Relaxed structures from a DFT study of N at the coincidence interface of Ir(111) with β-Si3N4(0001)

They can include metastable forms and reference structures, such as a clean host or a free molecule. Learned potentials proposed many of the starting structures, and made any amorphous part.

A slab (Ir124N97Si72), relaxed in r2SCAN with the first 67 atoms held:
293
Lattice="13.5935 0 0 -6.7967 11.7723 0 0 0 34.08" pbc="T T F"
N 4.512 0.007 15.265
N 11.263 1.143 15.309
N 2.021 1.412 15.267
N 6.974 1.462 15.267
Si 5.238 1.579 15.294
N 4.63 4.959 15.343
N 0.153 5.286 15.309
N 8.916 5.365 15.309
N -2.256 8.92 15.267
N 1.944 9.202 15.343
N 6.962 9.406 15.343
Si -1.286 10.365 15.294
Si -4.009 11.622 15.294
Si -1.24 2.526 15.41
Si 9.57 3.73 15.41
Si -1.59 5.539 15.41
Si 5.612 6.444 15.424
Si 2.74 7.608 15.424
Si 5.184 9.514 15.424
N 11.308 3.931 15.517
N 4.512 7.856 15.495
Si 10.638 0.276 16.682
Si 7.883 1.437 16.733
Si 1.588 2.211 16.733
N 4.718 2.366 16.71
N 2.419 3.825 16.675
Si 4.221 4.007 16.731
Si 1.216 5.178 16.682
Si 8.479 6.34 16.682
N 6.784 6.451 16.665
N 2.16 6.59 16.665
N -4.545 8.058 16.675
Si -2.731 8.146 16.733
Si 7.99 9.528 16.731
Si 1.325 10.032 16.731
N -0.345 10.422 16.71
N 4.593 10.525 16.665
N -4.431 10.778 16.71
N 2.068 11.683 16.675
N -0.155 2.509 16.801
N 9.012 2.798 16.801
N -2.118 6.487 16.801
Ir 4.514 1.592 18.641
Ir 10.074 1.666 18.585
Ir 0.295 3.995 18.585
Ir 9.963 6.134 18.585
Ir -3.658 10.989 18.641
Ir -0.913 10.986 18.641
Ir -0.835 1.588 18.661
Ir 8.554 3.848 18.661
Ir 7.115 6.255 18.73
Ir -0.98 6.359 18.661
Ir 1.825 6.401 18.73
Ir 4.596 10.91 18.73
Ir 11.308 3.931 18.84
Ir 3.032 3.961 18.783
Ir 5.827 3.951 18.783
Ir 8.624 8.521 18.783
Ir 0.473 8.669 18.783
Ir 7.236 10.947 18.783
Ir 1.879 11.084 18.783
Ir 1.815 1.53 18.889
Ir 7.179 1.582 18.889
Ir 4.49 6.31 18.857
Ir 3.184 8.647 18.857
Ir 5.862 8.61 18.857
Ir -2.255 8.682 18.889
N 4.512 0.007 6.501
N 11.309 3.931 6.519
N 4.512 7.855 6.519
N 11.292 1.085 6.721
N 2.058 1.45 6.713
N 6.988 1.411 6.713
N 4.493 5.014 6.718
N 0.189 5.34 6.721
N 8.852 5.369 6.721
N -2.307 8.933 6.713
N 2.061 9.293 6.718
N 6.983 9.259 6.718
Si 2.811 0.053 6.941
Si 5.403 1.457 6.941
Si -1.474 10.283 6.941
Si 12.12 2.436 6.957
Si 9.608 3.977 6.957
Si -1.395 5.381 6.957
Si 5.325 6.362 6.956
Si 2.812 7.898 6.956
Si 5.399 9.306 6.956
N 9.045 0.006 8.084
Si 10.8 0.193 8.062
Si 8.006 1.432 8.055
Si 1.531 2.321 8.055
N 4.71 2.465 8.139
N 2.247 3.933 8.084
Si 4.002 4.121 8.058
Si 1.207 5.36 8.062
Si 8.326 6.241 8.062
N 9.041 7.854 8.084
Si -2.798 8.041 8.055
Si 8.001 9.281 8.058
Si 1.533 10.165 8.058
N -0.255 10.379 8.139
N -4.513 10.722 8.139
N -0.256 2.537 8.156
N 9.087 2.872 8.156
N -2.091 6.385 8.156
N 6.541 6.459 8.157
N 2.288 6.797 8.157
N 4.707 10.311 8.157
N 4.512 0.007 9.528
N 11.335 1.014 9.581
N 1.974 1.447 9.571
N 7.028 1.485 9.571
Si 5.262 1.638 9.603
Si -1.248 2.468 9.624
Si 9.524 3.765 9.624
N 11.309 3.931 9.559
N 4.535 4.943 9.578
N 0.229 5.412 9.581
N 8.77 5.367 9.581
Si -1.536 5.561 9.624
Si 5.549 6.394 9.624
Si 2.728 7.689 9.624
N 4.512 7.855 9.558
N -2.263 8.861 9.571
N 1.978 9.292 9.578
N 7.023 9.331 9.578
Si 5.26 9.484 9.624
Si -1.247 10.314 9.602
Si -4.072 11.614 9.602
N 9.046 0.005 11.025
Si 10.808 0.187 11.015
Si 8.009 1.441 11.005
Si 1.522 2.318 11.005
N -0.25 2.49 11.048
N 4.749 2.501 11.02
N 9.043 2.89 11.048
N 2.247 3.935 11.025
Si 4.01 4.12 11.015
Si 1.208 5.37 11.015
Si 8.316 6.237 11.015
N -2.053 6.414 11.048
N 6.546 6.411 11.046
N 2.244 6.816 11.046
N 9.04 7.854 11.025
Si -2.792 8.035 11.005
Si 7.998 9.288 11.015
Si 1.528 10.158 11.015
N -0.244 10.328 11.02
N 4.746 10.34 11.046
N -4.562 10.738 11.02
N 4.512 0.007 12.428
N 2 1.444 12.444
N 7.012 1.465 12.444
N -2.273 8.886 12.444
N 11.325 1.043 12.458
Si 5.239 1.629 12.451
Si -1.246 2.492 12.494
Si 9.543 3.751 12.494
N 11.309 3.931 12.507
N 4.529 4.974 12.464
N 0.208 5.389 12.458
N 8.8 5.361 12.458
Si -1.558 5.55 12.494
Si 5.557 6.423 12.495
Si 2.749 7.667 12.495
N 4.512 7.856 12.5
N 2.008 9.281 12.465
N 6.999 9.311 12.464
Si 5.23 9.476 12.495
Si -1.244 10.34 12.451
Si -4.052 11.598 12.451
Si 10.815 0.194 13.895
Si 8.011 1.446 13.879
Si 1.517 2.318 13.879
N -0.255 2.484 13.935
N 4.744 2.499 13.878
N 9.041 2.897 13.935
N 2.251 3.941 13.936
Si 4.031 4.121 13.905
Si 1.199 5.372 13.895
Si 8.319 6.228 13.895
N -2.046 6.413 13.935
N 6.559 6.425 13.922
N 2.25 6.798 13.922
N 9.033 7.855 13.936
Si -2.789 8.03 13.879
Si 7.987 9.306 13.905
Si 1.518 10.139 13.905
N -0.243 10.334 13.878
N 4.727 10.344 13.921
N -4.558 10.734 13.878
N 2.252 11.771 13.936
Ir 11.315 0.815 20.843
Ir 0.404 5.49 20.848
Ir 8.611 5.474 20.841
Ir 0.431 0.779 21.004
Ir 3.201 0.759 20.953
Ir 5.829 0.76 20.952
Ir 8.59 0.81 21.03
Ir -0.932 3.133 20.999
Ir 1.764 3.137 21.015
Ir 4.485 3.133 20.953
Ir 9.949 3.145 21
Ir 7.239 3.156 20.991
Ir -2.28 5.5 21.012
Ir 3.111 5.493 20.968
Ir 5.866 5.466 20.981
Ir -3.621 7.826 21.018
Ir -0.919 7.842 21
Ir 4.512 7.85 21.018
Ir 7.255 7.816 20.97
Ir 1.772 7.87 20.98
Ir -4.979 10.181 20.955
Ir 0.44 10.229 20.958
Ir 3.167 10.235 20.974
Ir 5.901 10.215 20.977
Ir -2.284 10.253 20.961
Ir 7.236 0.01 23.182
Ir 9.969 0.003 23.171
Ir 0.427 2.349 23.204
Ir 3.151 2.347 23.176
Ir 11.304 2.349 23.183
Ir 5.87 2.357 23.193
Ir 8.592 2.369 23.203
Ir -0.915 4.697 23.167
Ir 1.794 4.72 23.185
Ir 4.5 4.705 23.181
Ir 7.222 4.723 23.191
Ir 9.949 4.717 23.184
Ir -2.27 7.053 23.207
Ir 0.444 7.069 23.206
Ir 3.142 7.076 23.189
Ir 5.871 7.053 23.189
Ir 8.588 7.062 23.186
Ir -3.633 9.416 23.192
Ir -0.924 9.422 23.203
Ir 1.794 9.441 23.193
Ir 4.527 9.425 23.191
Ir 7.248 9.414 23.183
Ir -5.001 11.769 23.195
Ir -2.279 11.767 23.234
Ir 5.871 11.756 23.199
Ir 4.505 1.55 25.408
Ir 1.784 1.568 25.395
Ir 7.235 1.572 25.399
Ir 9.953 1.577 25.384
Ir 12.663 1.572 25.395
Ir 0.422 3.931 25.376
Ir 3.144 3.923 25.382
Ir 5.872 3.928 25.387
Ir 8.591 3.929 25.391
Ir 11.309 3.929 25.393
Ir -0.922 6.287 25.423
Ir 1.783 6.282 25.401
Ir 4.512 6.279 25.392
Ir 7.235 6.278 25.393
Ir 9.958 6.272 25.381
Ir -4.979 8.64 25.405
Ir 0.425 8.643 25.388
Ir 3.152 8.643 25.395
Ir 5.876 8.634 25.391
Ir -3.623 10.975 25.436
Ir -0.937 10.975 25.437
Ir 1.792 10.995 25.415
Ir 4.507 10.998 25.39
Ir 7.227 10.993 25.389
Ir -2.269 8.661 25.457
Ir 3.13 0.818 27.544
Ir 5.883 0.868 27.548
Ir -3.714 7.797 27.546
Ir -5.05 10.203 27.534
Ir 0.437 0.781 27.57
Ir 8.598 0.793 27.573
Ir 11.307 0.792 27.566
Ir -0.937 3.139 27.567
Ir 1.787 3.135 27.562
Ir 4.512 3.15 27.556
Ir 9.956 3.142 27.565
Ir 7.233 3.153 27.57
Ir -2.279 5.482 27.572
Ir 0.446 5.473 27.567
Ir 3.152 5.496 27.562
Ir 5.868 5.494 27.562
Ir 8.582 5.488 27.569
Ir 1.862 7.817 27.557
Ir 4.515 7.845 27.57
Ir 7.228 7.845 27.566
Ir 3.179 10.209 27.564
Ir 5.87 10.206 27.567
Ir -1.001 7.802 27.679
Ir 0.446 10.29 27.67
N -0.573 9.219 28.738

A slab (Ir125N97Si72), relaxed in r2SCAN with the first 67 atoms held:
294
Lattice="13.5935 0 0 -6.7967 11.7723 0 0 0 34.08" pbc="T T F"
N 4.512 0.007 15.265
N 11.263 1.143 15.309
N 2.021 1.412 15.267
N 6.974 1.462 15.267
Si 5.238 1.579 15.294
N 4.63 4.959 15.343
N 0.153 5.286 15.309
N 8.916 5.365 15.309
N -2.256 8.92 15.267
N 1.944 9.202 15.343
N 6.962 9.406 15.343
Si -1.286 10.365 15.294
Si -4.009 11.622 15.294
Si -1.24 2.526 15.41
Si 9.57 3.73 15.41
Si -1.59 5.539 15.41
Si 5.612 6.444 15.424
Si 2.74 7.608 15.424
Si 5.184 9.514 15.424
N 11.308 3.931 15.517
N 4.512 7.856 15.495
Si 10.638 0.276 16.682
Si 7.883 1.437 16.733
Si 1.588 2.211 16.733
N 4.718 2.366 16.71
N 2.419 3.825 16.675
Si 4.221 4.007 16.731
Si 1.216 5.178 16.682
Si 8.479 6.34 16.682
N 6.784 6.451 16.665
N 2.16 6.59 16.665
N -4.545 8.058 16.675
Si -2.731 8.146 16.733
Si 7.99 9.528 16.731
Si 1.325 10.032 16.731
N -0.345 10.422 16.71
N 4.593 10.525 16.665
N -4.431 10.778 16.71
N 2.068 11.683 16.675
N -0.155 2.509 16.801
N 9.012 2.798 16.801
N -2.118 6.487 16.801
Ir 4.514 1.592 18.641
Ir 10.074 1.666 18.585
Ir 0.295 3.995 18.585
Ir 9.963 6.134 18.585
Ir -3.658 10.989 18.641
Ir -0.913 10.986 18.641
Ir -0.835 1.588 18.661
Ir 8.554 3.848 18.661
Ir 7.115 6.255 18.73
Ir -0.98 6.359 18.661
Ir 1.825 6.401 18.73
Ir 4.596 10.91 18.73
Ir 11.308 3.931 18.84
Ir 3.032 3.961 18.783
Ir 5.827 3.951 18.783
Ir 8.624 8.521 18.783
Ir 0.473 8.669 18.783
Ir 7.236 10.947 18.783
Ir 1.879 11.084 18.783
Ir 1.815 1.53 18.889
Ir 7.179 1.582 18.889
Ir 4.49 6.31 18.857
Ir 3.184 8.647 18.857
Ir 5.862 8.61 18.857
Ir -2.255 8.682 18.889
N 7.16 5.892 5.792
N 8.169 5.69 6.409
N 4.495 0.005 6.497
Si 9.85 2.858 6.48
N -2.147 3.908 6.464
N 4.595 7.829 6.509
N 6.95 1.349 6.738
N 2.065 1.462 6.721
N 0.218 5.384 6.736
N -2.31 8.936 6.703
N 2.14 9.256 6.744
N 7.002 9.316 6.706
N 11.128 1.388 6.831
N 4.587 5.018 6.755
Si 5.574 6.31 6.804
Si 2.808 0.058 6.941
Si 5.368 1.468 6.947
Si -1.374 5.362 6.941
Si 5.411 9.299 6.936
Si -1.477 10.289 6.934
Si -1.284 2.546 6.981
Si 2.914 7.863 6.97
Si -2.78 8.037 8.043
Si 1.543 10.133 8.047
Si 10.748 0.229 8.107
Si 7.957 1.42 8.083
Si 1.616 2.33 8.092
N 9.068 2.821 8.108
N 2.274 3.952 8.095
Si 4.031 4.169 8.065
Si 1.234 5.379 8.069
N -2.136 6.357 8.12
N -4.55 7.881 8.066
Si 7.996 9.33 8.053
N -0.248 10.353 8.125
N 4.74 10.381 8.117
N -4.505 10.737 8.149
N 2.227 11.768 8.073
N -0.169 2.47 8.219
N 4.695 2.473 8.159
Si 8.211 6.367 8.189
N 2.325 6.794 8.176
N 6.503 6.538 8.271
Si 9.533 3.739 9.507
N 11.327 3.91 9.517
N 8.776 5.365 9.521
N -2.272 11.768 9.528
N 11.33 1.019 9.595
N 2.027 1.451 9.598
N 7.008 1.478 9.59
Si 5.248 1.639 9.61
Si -1.237 2.46 9.646
N 4.524 4.969 9.607
N 0.227 5.42 9.577
Si -1.542 5.546 9.6
Si 2.721 7.707 9.632
N 4.489 7.915 9.582
N -2.255 8.848 9.561
N 1.969 9.303 9.584
N 7.023 9.361 9.572
Si 5.257 9.525 9.613
Si -1.235 10.304 9.594
Si -4.049 11.61 9.617
Si 5.5 6.437 9.651
N 9.044 0.018 11.025
Si 10.802 0.194 11.033
Si 8.012 1.464 11.003
Si 1.537 2.321 11.02
N 4.743 2.504 11.028
N 9.045 2.915 10.999
N 2.242 3.941 11.035
Si 4.007 4.128 11.024
Si 1.205 5.379 11.015
Si 8.301 6.226 11.006
N -2.063 6.399 11.03
N 9.032 7.845 11
Si -2.793 8.024 10.996
Si 7.995 9.291 11.013
Si 1.525 10.168 11.018
N -0.245 10.323 11.019
N 4.751 10.36 11.049
N -4.554 10.732 11.026
N -0.241 2.478 11.062
N 6.536 6.419 11.062
N 2.237 6.825 11.051
N 4.515 0.008 12.429
N 7.016 1.478 12.444
N 8.798 5.359 12.443
N -2.275 8.879 12.435
Si -1.245 10.337 12.447
N 11.321 1.052 12.467
N 2.004 1.441 12.455
Si 5.241 1.634 12.453
Si -1.244 2.494 12.502
Si 9.544 3.749 12.462
N 11.311 3.93 12.494
N 4.526 4.977 12.476
N 0.205 5.393 12.458
Si -1.56 5.549 12.485
Si 5.556 6.423 12.507
Si 2.747 7.671 12.497
N 4.511 7.858 12.507
N 2.011 9.29 12.465
N 6.999 9.313 12.462
Si 5.229 9.478 12.493
Si -4.048 11.597 12.457
N 9.047 0.001 13.938
Si 10.813 0.195 13.899
Si 8.014 1.453 13.878
Si 1.517 2.32 13.884
N -0.254 2.486 13.939
N 4.742 2.499 13.882
N 9.045 2.903 13.921
N 2.249 3.942 13.94
Si 4.029 4.12 13.909
Si 1.197 5.375 13.894
Si 8.32 6.225 13.89
N -2.049 6.41 13.93
N 6.562 6.425 13.928
N 2.247 6.8 13.922
N 9.033 7.853 13.927
Si -2.788 8.028 13.876
Si 7.986 9.305 13.904
Si 1.517 10.142 13.906
N -0.245 10.331 13.876
N 4.728 10.346 13.921
N -4.556 10.731 13.88
Ir 11.317 0.819 20.843
Ir 0.403 5.487 20.844
Ir 8.613 5.475 20.844
Ir 0.423 0.786 20.996
Ir 3.198 0.764 20.951
Ir 5.829 0.762 20.952
Ir 8.602 0.817 21.021
Ir -0.931 3.137 21.003
Ir 1.762 3.138 21.019
Ir 4.486 3.136 20.955
Ir 9.948 3.147 21.004
Ir 7.238 3.154 20.995
Ir -2.279 5.496 21.003
Ir 3.113 5.493 20.971
Ir 5.866 5.467 20.984
Ir -3.623 7.824 21.019
Ir -0.919 7.839 20.997
Ir 7.252 7.817 20.97
Ir 1.772 7.87 20.983
Ir 4.512 7.851 21.019
Ir -4.985 10.185 20.953
Ir 0.444 10.232 20.955
Ir 3.171 10.242 20.972
Ir 5.899 10.216 20.985
Ir -2.286 10.257 20.953
Ir 1.791 -0.001 23.195
Ir 4.513 0.003 23.216
Ir 7.231 0.009 23.178
Ir 0.423 2.35 23.202
Ir 3.149 2.353 23.179
Ir 5.87 2.362 23.196
Ir 8.591 2.371 23.204
Ir 11.303 2.352 23.187
Ir -0.918 4.709 23.184
Ir 1.794 4.721 23.188
Ir 4.5 4.707 23.186
Ir 7.221 4.723 23.196
Ir 9.948 4.719 23.185
Ir -2.273 7.059 23.203
Ir 0.449 7.069 23.196
Ir 3.142 7.075 23.193
Ir 5.87 7.053 23.192
Ir 8.582 7.062 23.189
Ir -3.638 9.418 23.177
Ir -0.92 9.42 23.196
Ir 1.795 9.435 23.186
Ir 4.526 9.425 23.194
Ir 7.243 9.414 23.185
Ir 3.159 11.771 23.188
Ir 5.868 11.762 23.195
Ir 1.791 1.57 25.412
Ir 4.506 1.571 25.39
Ir 7.228 1.578 25.412
Ir 9.953 1.58 25.392
Ir 12.666 1.571 25.402
Ir 0.428 3.928 25.391
Ir 3.143 3.927 25.393
Ir 5.871 3.93 25.4
Ir 8.59 3.932 25.402
Ir 11.309 3.928 25.403
Ir -0.921 6.28 25.403
Ir 1.788 6.281 25.404
Ir 4.511 6.282 25.402
Ir 7.236 6.278 25.404
Ir 9.953 6.277 25.393
Ir -2.279 8.637 25.412
Ir 0.436 8.636 25.4
Ir 3.154 8.639 25.401
Ir 5.874 8.635 25.402
Ir 8.598 8.629 25.394
Ir -3.638 10.987 25.39
Ir -0.924 10.998 25.39
Ir 1.798 11.001 25.395
Ir 4.514 10.998 25.403
Ir 7.23 10.99 25.399
Ir 0.437 0.784 27.581
Ir 3.156 0.786 27.575
Ir 5.87 0.786 27.576
Ir 8.591 0.794 27.574
Ir 11.305 0.786 27.574
Ir -0.929 3.146 27.575
Ir 1.787 3.138 27.572
Ir 4.513 3.145 27.559
Ir 7.228 3.143 27.578
Ir 9.954 3.146 27.576
Ir -2.284 5.491 27.576
Ir 0.439 5.494 27.575
Ir 3.15 5.498 27.569
Ir 5.871 5.494 27.576
Ir 8.591 5.501 27.575
Ir -3.638 7.849 27.573
Ir 7.232 7.848 27.568
Ir -0.926 7.854 27.578
Ir 1.79 7.851 27.575
Ir 4.513 7.852 27.576
Ir -5.006 10.206 27.56
Ir -2.284 10.209 27.577
Ir 0.437 10.204 27.559
Ir 3.155 10.208 27.568
Ir 5.876 10.209 27.574

A slab (Ir125N96Si72), relaxed in r2SCAN with the first 67 atoms held:
293
Lattice="13.5935 0 0 -6.7967 11.7723 0 0 0 34.08" pbc="T T F"
N 4.512 0.007 15.265
N 11.263 1.143 15.309
N 2.021 1.412 15.267
N 6.974 1.462 15.267
Si 5.238 1.579 15.294
N 4.63 4.959 15.343
N 0.153 5.286 15.309
N 8.916 5.365 15.309
N -2.256 8.92 15.267
N 1.944 9.202 15.343
N 6.962 9.406 15.343
Si -1.286 10.365 15.294
Si -4.009 11.622 15.294
Si -1.24 2.526 15.41
Si 9.57 3.73 15.41
Si -1.59 5.539 15.41
Si 5.612 6.444 15.424
Si 2.74 7.608 15.424
Si 5.184 9.514 15.424
N 11.308 3.931 15.517
N 4.512 7.856 15.495
Si 10.638 0.276 16.682
Si 7.883 1.437 16.733
Si 1.588 2.211 16.733
N 4.718 2.366 16.71
N 2.419 3.825 16.675
Si 4.221 4.007 16.731
Si 1.216 5.178 16.682
Si 8.479 6.34 16.682
N 6.784 6.451 16.665
N 2.16 6.59 16.665
N -4.545 8.058 16.675
Si -2.731 8.146 16.733
Si 7.99 9.528 16.731
Si 1.325 10.032 16.731
N -0.345 10.422 16.71
N 4.593 10.525 16.665
N -4.431 10.778 16.71
N 2.068 11.683 16.675
N -0.155 2.509 16.801
N 9.012 2.798 16.801
N -2.118 6.487 16.801
Ir 4.514 1.592 18.641
Ir 10.074 1.666 18.585
Ir 0.295 3.995 18.585
Ir 9.963 6.134 18.585
Ir -3.658 10.989 18.641
Ir -0.913 10.986 18.641
Ir -0.835 1.588 18.661
Ir 8.554 3.848 18.661
Ir 7.115 6.255 18.73
Ir -0.98 6.359 18.661
Ir 1.825 6.401 18.73
Ir 4.596 10.91 18.73
Ir 11.308 3.931 18.84
Ir 3.032 3.961 18.783
Ir 5.827 3.951 18.783
Ir 8.624 8.521 18.783
Ir 0.473 8.669 18.783
Ir 7.236 10.947 18.783
Ir 1.879 11.084 18.783
Ir 1.815 1.53 18.889
Ir 7.179 1.582 18.889
Ir 4.49 6.31 18.857
Ir 3.184 8.647 18.857
Ir 5.862 8.61 18.857
Ir -2.255 8.682 18.889
N 4.514 0.009 6.499
N -2.15 3.882 6.457
N 7.584 5.809 6.466
N 4.703 7.785 6.513
Si 9.967 2.801 6.626
N 6.973 1.345 6.731
N 2.077 1.454 6.72
N 0.215 5.294 6.749
N -2.294 8.934 6.695
N 7.047 9.432 6.692
N 11.164 1.391 6.843
N 4.752 4.992 6.789
N 2.209 9.21 6.767
Si 2.824 0.05 6.945
Si 5.389 1.471 6.946
Si -1.378 5.36 6.945
Si 5.903 6.181 6.852
Si 5.466 9.266 6.921
Si -1.461 10.285 6.925
Si -1.208 2.542 6.964
Si 3.039 7.834 6.978
Si 8.119 6.376 8.022
Si -2.801 8.041 8.028
Si 8.013 9.335 8.045
Si 1.568 10.1 8.033
Si 10.774 0.185 8.117
Si 7.961 1.382 8.085
Si 1.663 2.33 8.094
N 9.089 2.789 8.12
N 2.322 3.952 8.081
Si 4.093 4.181 8.071
Si 1.267 5.366 8.069
N -2.121 6.361 8.111
N -4.548 7.883 8.05
N -0.227 10.347 8.113
N 4.76 10.362 8.114
N 2.25 11.749 8.06
N -0.137 2.466 8.228
N 4.715 2.462 8.167
N 2.356 6.775 8.172
N -4.47 10.738 8.162
N 6.473 6.703 8.425
Si 9.515 3.784 9.505
N 11.33 3.912 9.502
N 8.743 5.371 9.458
N -2.251 11.762 9.538
N 11.341 1.013 9.59
N 2.051 1.452 9.605
N 7.022 1.468 9.589
Si 5.26 1.63 9.614
Si -1.235 2.46 9.644
N 4.528 4.977 9.63
N 0.242 5.413 9.572
Si -1.53 5.55 9.592
Si 2.703 7.708 9.633
N 4.447 7.94 9.642
N -2.247 8.844 9.553
N 1.951 9.298 9.587
N 7.026 9.388 9.576
Si 5.26 9.528 9.615
Si -1.22 10.293 9.585
Si -4.027 11.604 9.623
Si 5.459 6.476 9.717
N 9.05 0.02 11.026
Si 10.809 0.192 11.034
Si 8.023 1.467 11.001
Si 1.542 2.318 11.021
N 4.752 2.502 11.031
N 9.048 2.923 10.99
N 2.244 3.937 11.043
Si 4.011 4.126 11.031
Si 1.208 5.376 11.017
Si 8.285 6.226 10.952
N -2.055 6.399 11.023
N 9.031 7.845 10.992
Si -2.797 8.024 10.983
Si 7.997 9.291 11.005
Si 1.525 10.169 11.016
N -0.242 10.323 11.021
N -4.542 10.731 11.032
N -0.24 2.477 11.06
N 6.526 6.427 11.106
N 2.226 6.825 11.059
N 4.756 10.367 11.057
N 4.519 0.008 12.437
N 7.023 1.48 12.444
N 8.796 5.366 12.42
N -2.274 8.877 12.431
Si -1.245 10.335 12.444
N 11.32 1.056 12.468
N 2.005 1.44 12.459
Si 5.246 1.632 12.454
Si -1.245 2.498 12.499
Si 9.541 3.76 12.454
N 11.311 3.932 12.492
N 4.521 4.976 12.489
N 0.204 5.387 12.459
Si -1.56 5.55 12.48
Si 5.556 6.423 12.531
Si 2.747 7.672 12.498
N 4.509 7.858 12.532
N 2.013 9.293 12.466
N 7.001 9.317 12.464
Si 5.23 9.478 12.494
Si -4.044 11.595 12.459
N 9.048 0.003 13.943
Si 10.814 0.195 13.896
Si 8.017 1.457 13.876
Si 1.516 2.32 13.882
N -0.255 2.486 13.941
N 4.743 2.497 13.885
N 9.045 2.908 13.92
N 2.247 3.94 13.948
Si 4.027 4.117 13.911
Si 1.196 5.375 13.892
Si 8.324 6.223 13.874
N -2.048 6.41 13.93
N 6.566 6.423 13.944
N 2.243 6.801 13.927
N 9.035 7.853 13.93
Si -2.787 8.028 13.87
Si 7.987 9.304 13.899
Si 1.517 10.143 13.903
N -0.245 10.331 13.878
N 4.73 10.348 13.925
N -4.554 10.73 13.885
Ir 11.317 0.819 20.843
Ir 0.403 5.488 20.845
Ir 8.612 5.475 20.845
Ir 0.422 0.787 20.996
Ir 3.198 0.764 20.951
Ir 5.828 0.762 20.952
Ir 8.602 0.817 21.021
Ir -0.931 3.138 21.003
Ir 1.762 3.138 21.019
Ir 4.485 3.136 20.956
Ir 9.948 3.147 21.003
Ir 7.238 3.154 20.995
Ir -2.279 5.496 21.003
Ir 3.112 5.494 20.97
Ir 5.866 5.467 20.984
Ir -3.624 7.824 21.019
Ir -0.919 7.839 20.997
Ir 7.252 7.817 20.97
Ir 1.772 7.871 20.982
Ir 4.512 7.851 21.02
Ir -4.985 10.186 20.954
Ir 0.443 10.232 20.955
Ir 3.171 10.243 20.971
Ir 5.899 10.217 20.985
Ir -2.286 10.257 20.953
Ir 1.79 0 23.196
Ir 4.512 0.004 23.216
Ir 7.23 0.009 23.179
Ir 9.955 -0.001 23.189
Ir 0.422 2.351 23.202
Ir 3.148 2.354 23.179
Ir 5.869 2.363 23.197
Ir 8.59 2.372 23.204
Ir 11.303 2.352 23.187
Ir -0.919 4.71 23.184
Ir 1.793 4.722 23.188
Ir 4.499 4.708 23.186
Ir 7.22 4.724 23.196
Ir 9.948 4.72 23.185
Ir -2.273 7.06 23.203
Ir 0.449 7.069 23.196
Ir 3.142 7.076 23.193
Ir 5.869 7.054 23.193
Ir 8.582 7.062 23.189
Ir -3.639 9.419 23.178
Ir -0.921 9.421 23.196
Ir 1.795 9.436 23.186
Ir 4.525 9.426 23.194
Ir 7.242 9.414 23.186
Ir 5.867 11.762 23.195
Ir 1.791 1.57 25.412
Ir 4.505 1.572 25.39
Ir 7.227 1.579 25.413
Ir 9.952 1.581 25.392
Ir 12.665 1.572 25.403
Ir 0.427 3.929 25.391
Ir 3.142 3.927 25.394
Ir 5.87 3.931 25.4
Ir 8.589 3.933 25.403
Ir 11.308 3.928 25.403
Ir -0.922 6.281 25.403
Ir 1.788 6.282 25.404
Ir 4.51 6.283 25.402
Ir 7.235 6.279 25.404
Ir 9.952 6.278 25.393
Ir -2.28 8.638 25.412
Ir 0.435 8.637 25.4
Ir 3.153 8.64 25.401
Ir 5.873 8.636 25.402
Ir 8.597 8.63 25.395
Ir -3.639 10.988 25.39
Ir -0.925 10.999 25.39
Ir 1.797 11.002 25.395
Ir 4.513 10.998 25.404
Ir 7.229 10.991 25.4
Ir 0.435 0.785 27.581
Ir 3.155 0.787 27.575
Ir 5.869 0.787 27.576
Ir 8.59 0.795 27.574
Ir 11.304 0.787 27.575
Ir -0.93 3.147 27.576
Ir 1.787 3.139 27.572
Ir 4.512 3.146 27.56
Ir 7.227 3.144 27.579
Ir 9.953 3.147 27.577
Ir -2.285 5.492 27.576
Ir 0.438 5.495 27.576
Ir 3.149 5.499 27.569
Ir 5.87 5.494 27.576
Ir 8.59 5.502 27.576
Ir 7.231 7.848 27.568
Ir -3.639 7.85 27.573
Ir -0.927 7.855 27.578
Ir 1.789 7.852 27.575
Ir 4.512 7.853 27.576
Ir -5.007 10.206 27.56
Ir -2.285 10.21 27.577
Ir 0.437 10.205 27.559
Ir 3.154 10.209 27.569
Ir 5.875 10.21 27.575
